Relaxed crystal structures

Cs2KLaCl6 (Fm-3m), relaxed in r2SCAN+rVV10:
{"group": "Fm-3m", "cell": {"a": 11.361}, "sites": [["Cs", "8c", 0.25, 0.25, 0.25], ["K", "4a", 0, 0, 0], ["La", "4b", 0.5, 0.5, 0.5], ["Cl", "24e", 0.2575, 0, 0]]}

Cs2KAlCl6 (Fm-3m), relaxed in r2SCAN+rVV10:
{"group": "Fm-3m", "cell": {"a": 10.534}, "sites": [["Cs", "8c", 0.25, 0.25, 0.25], ["K", "4a", 0, 0, 0], ["Al", "4b", 0.5, 0.5, 0.5], ["Cl", "24e", 0.2789, 0, 0]]}

Cs2KAlBr6 (Fm-3m), relaxed in r2SCAN+rVV10:
{"group": "Fm-3m", "cell": {"a": 11.127}, "sites": [["Cs", "8c", 0.25, 0.25, 0.25], ["K", "4a", 0, 0, 0], ["Al", "4b", 0.5, 0.5, 0.5], ["Br", "24e", 0.2753, 0, 0]]}

Cs2BaMgCl6 (Fm-3m), relaxed in r2SCAN+rVV10:
{"group": "Fm-3m", "cell": {"a": 10.887}, "sites": [["Cs", "8c", 0.25, 0.25, 0.25], ["Ba", "4a", 0, 0, 0], ["Mg", "4b", 0.5, 0.5, 0.5], ["Cl", "24e", 0.2717, 0, 0]]}

Rb2KAlCl6 (Fm-3m), relaxed in r2SCAN+rVV10:
{"group": "Fm-3m", "cell": {"a": 10.42}, "sites": [["Rb", "8c", 0.25, 0.25, 0.25], ["K", "4a", 0, 0, 0], ["Al", "4b", 0.5, 0.5, 0.5], ["Cl", "24e", 0.2774, 0, 0]]}

Cs2KYCl6 (Fm-3m), relaxed in r2SCAN+rVV10:
{"group": "Fm-3m", "cell": {"a": 11.073}, "sites": [["Cs", "8c", 0.25, 0.25, 0.25], ["K", "4a", 0, 0, 0], ["Y", "4b", 0.5, 0.5, 0.5], ["Cl", "24e", 0.264, 0, 0]]}

Cs2NaLaI6 (Fm-3m), relaxed in r2SCAN:
{"group": "Fm-3m", "cell": {"a": 12.515}, "sites": [["Cs", "8c", 0.25, 0.25, 0.25], ["Na", "4a", 0, 0, 0], ["La", "4b", 0.5, 0.5, 0.5], ["I", "24e", 0.2489, 0, 0]]}

Cs2NaYI6 (Fm-3m), relaxed in r2SCAN:
{"group": "Fm-3m", "cell": {"a": 12.265}, "sites": [["Cs", "8c", 0.25, 0.25, 0.25], ["Na", "4a", 0, 0, 0], ["Y", "4b", 0.5, 0.5, 0.5], ["I", "24e", 0.2544, 0, 0]]}

Cs3AlCl6 (Fm-3m), relaxed in HSE06:
{"group": "Fm-3m", "cell": {"a": 11.174}, "sites": [["Cs", "8c", 0.25, 0.25, 0.25], ["Cs", "4a", 0, 0, 0], ["Al", "4b", 0.5, 0.5, 0.5], ["Cl", "24e", 0.2913, 0, 0]]}

Cs3AlCl6 (Fm-3m), relaxed in r2SCAN:
{"group": "Fm-3m", "cell": {"a": 11.116}, "sites": [["Cs", "8c", 0.25, 0.25, 0.25], ["Cs", "4a", 0, 0, 0], ["Al", "4b", 0.5, 0.5, 0.5], ["Cl", "24e", 0.2902, 0, 0]]}

Cs2RbAlCl6 (Fm-3m), relaxed in r2SCAN+rVV10:
{"group": "Fm-3m", "cell": {"a": 10.731}, "sites": [["Cs", "8c", 0.25, 0.25, 0.25], ["Rb", "4a", 0, 0, 0], ["Al", "4b", 0.5, 0.5, 0.5], ["Cl", "24e", 0.2833, 0, 0]]}
